Relaxed structures: AgNbO3/K0.5Ag0.5Nb0.75Sb0.25O3 on AgNbO3(001)

Each layer is strained to the substrate's lattice, and an alloy is one ordered cell. In a superlattice, the layers' middles were held while the interfaces relaxed.

Bulk K0.5Ag0.5Nb0.75Sb0.25O3, strained in its (001) plane, started from a⁻a⁻c⁻ tilts (K0.5Ag0.5Nb0.75Sb0.25O3), relaxed in r2SCAN:
{"group": "P-1", "cell": {"a": 5.555, "b": 5.555, "c": 7.955, "alpha": 90.01, "beta": 90.01, "gamma": 90.0}, "sites": [["Ag", "2i", 0.0015, 0.5026, 0.7511], ["K", "2i", 0.4977, 0.9966, 0.2496], ["Nb", "1a", 0, 0, 0], ["Nb", "1b", 0, 0, 0.5], ["Nb", "1e", 0.5, 0.5, 0], ["O", "2i", 0.0179, 0.9764, 0.75], ["O", "2i", 0.2322, 0.732, 0.0218], ["O", "2i", 0.2335, 0.7322, 0.4766], ["O", "2i", 0.2665, 0.2336, 0.4978], ["O", "2i", 0.2686, 0.2317, 0.002], ["O", "2i", 0.4694, 0.5156, 0.7495], ["Sb", "1h", 0.5, 0.5, 0.5]]}

A superlattice of the two layers (17 Ag, 7 K, 21 Nb, 72 O and 3 Sb atoms), relaxed in r2SCAN:
120
Lattice="5.555 0 0 0 5.555 0 0.0062 -0.003 47.4865" pbc="T T T"
Nb 2.721 2.683 0.004
Nb 5.554 5.455 0.006
O 3.983 1.253 0.118
O 4.3 4.047 0.196
Ag 0.002 2.764 1.94
Ag 2.757 0 1.961
O 0.239 0.161 1.978
O 2.493 2.733 1.967
O 4.388 3.95 3.681
O 3.894 1.157 3.779
Nb 5.514 0.19 3.938
Nb 2.807 2.951 3.934
O 1.606 4.402 4.092
O 1.137 1.634 4.187
Ag 2.737 0.104 5.91
O 3.07 2.748 5.895
Ag 0.022 2.898 5.92
O 5.26 5.465 5.904
O 1.193 1.581 7.648
O 1.585 4.359 7.648
Nb 5.555 0 7.866
Nb 2.777 2.777 7.866
O 3.97 1.196 8.083
O 4.362 3.974 8.083
O 0.306 0.053 9.832
Ag 5.553 2.732 9.832
O 2.471 2.831 9.832
Ag 2.779 5.509 9.832
O 3.97 1.196 11.581
O 4.362 3.974 11.581
Nb 5.555 0 11.799
Nb 2.777 2.777 11.799
O 1.193 1.581 12.016
O 1.585 4.359 12.016
Ag 2.776 0.046 13.765
O 3.084 2.724 13.765
Ag 0.002 2.823 13.765
O 5.249 5.502 13.765
O 1.16 1.605 15.502
O 1.607 4.378 15.551
Nb 5.518 0.169 15.731
Nb 2.812 2.935 15.725
O 3.915 1.15 15.908
O 4.397 3.937 15.962
O 0.249 0.101 17.697
Ag 2.711 0.065 17.695
O 2.51 2.727 17.683
Ag 0.07 2.847 17.712
O 3.942 1.176 19.534
O 4.363 3.968 19.469
Nb 2.798 2.935 19.636
Nb 5.536 0.166 19.675
O 1.581 4.36 19.701
O 1.174 1.604 19.924
O 5.421 5.397 21.632
K 2.743 0.103 21.651
Ag 0.029 2.9 21.672
O 2.985 2.864 21.652
O 1.279 1.495 23.444
Nb 5.544 0.119 23.636
Nb 2.8 2.888 23.626
O 1.51 4.273 23.59
O 4.03 1.247 23.654
O 4.308 4.026 23.837
K 2.785 0.006 25.625
O 0.11 0.125 25.611
O 2.59 2.698 25.631
Ag 0.035 2.804 25.621
O 4.252 4.083 27.422
Nb 5.556 0.006 27.61
O 4.086 1.31 27.584
Sb 2.778 2.784 27.601
O 1.475 4.259 27.632
O 1.303 1.485 27.796
K 2.768 0.02 29.593
Ag 5.55 2.794 29.599
O 2.952 2.865 29.586
O 5.454 5.426 29.591
O 1.293 1.487 31.402
Nb 5.557 -0.001 31.576
O 4.066 1.286 31.592
Nb 2.78 2.776 31.576
O 1.494 4.266 31.559
O 4.267 4.065 31.749
O 0.102 0.129 33.564
O 2.61 2.69 33.568
Ag 0.011 2.761 33.556
K 2.793 5.535 33.56
O 4.262 4.066 35.368
O 4.078 1.296 35.536
Nb 5.558 -0.002 35.553
Sb 2.781 2.776 35.553
O 1.484 4.256 35.571
O 1.3 1.486 35.739
K 2.769 0.017 37.546
O 2.951 2.861 37.538
O 5.459 5.423 37.542
Ag 5.551 2.79 37.551
O 1.262 1.535 39.344
Nb 2.768 2.692 39.529
O 1.525 4.315 39.519
Nb 0.013 5.46 39.537
O 4.064 1.306 39.558
O 4.268 4.084 39.71
O 0.116 0.143 41.521
O 2.598 2.691 41.526
Ag 5.554 2.73 41.52
K 2.801 5.516 41.528
O 4.265 4.067 43.31
Nb 0.009 -0.002 43.507
O 4.086 1.295 43.476
Sb 2.785 2.772 43.513
O 1.479 4.245 43.545
O 1.315 1.472 43.701
K 2.777 0.007 45.493
Ag 5.514 2.78 45.475
O 3.002 2.854 45.49
O 5.438 5.435 45.508
O 1.189 1.6 47.216
O 1.567 4.366 47.461
